Relaxed crystal structures

Cu4Al3 (Pm), relaxed in r2SCAN:
{"group": "Pm", "cell": {"a": 12.09, "b": 4.07, "c": 6.957, "beta": 125.39}, "sites": [["Cu", "1a", 0, 0, 0], ["Cu", "1a", 0.1118, 0, 0.4459], ["Cu", "1a", 0.8931, 0, 0.552], ["Cu", "1a", 0.2566, 0, 0.2718], ["Cu", "1a", 0.7466, 0, 0.7263], ["Cu", "1a", 0.5042, 0, 0.5032], ["Cu", "1a", 0.3918, 0, 0.0628], ["Al", "1a", 0.1442, 0, 0.8397], ["Al", "1a", 0.8446, 0, 0.1459], ["Al", "1a", 0.391, 0, 0.7254], ["Al", "1a", 0.6375, 0, 0.2663], ["Cu", "1b", 0.5033, 0.5, 0.0042], ["Cu", "1b", 0.6125, 0.5, 0.4471], ["Cu", "1b", 0.3903, 0.5, 0.5522], ["Cu", "1b", 0.76, 0.5, 0.2676], ["Cu", "1b", 0.249, 0.5, 0.7348], ["Al", "1b", 0.0035, 0.5, 0.4986], ["Al", "1b", 0.6475, 0.5, 0.8326], ["Al", "1b", 0.3412, 0.5, 0.1696], ["Al", "1b", 0.8779, 0.5, 0.7549], ["Al", "1b", 0.1229, 0.5, 0.2433]]}

Cu11Al9 (P2/m), relaxed in r2SCAN:
{"group": "P2/m", "cell": {"a": 11.933, "b": 4.05, "c": 6.803, "beta": 124.64}, "sites": [["Cu", "1a", 0, 0, 0], ["Cu", "1g", 0.5, 0, 0.5], ["Cu", "1e", 0.5, 0.5, 0], ["Al", "1f", 0, 0.5, 0.5], ["Cu", "2m", 0.109, 0, 0.4471], ["Cu", "2m", 0.2575, 0, 0.2784], ["Al", "2m", 0.1593, 0, 0.8547], ["Al", "2m", 0.3832, 0, 0.7515], ["Cu", "2n", 0.6106, 0.5, 0.4484], ["Cu", "2n", 0.7562, 0.5, 0.2737], ["Al", "2n", 0.6478, 0.5, 0.838], ["Al", "2n", 0.8764, 0.5, 0.7598]]}
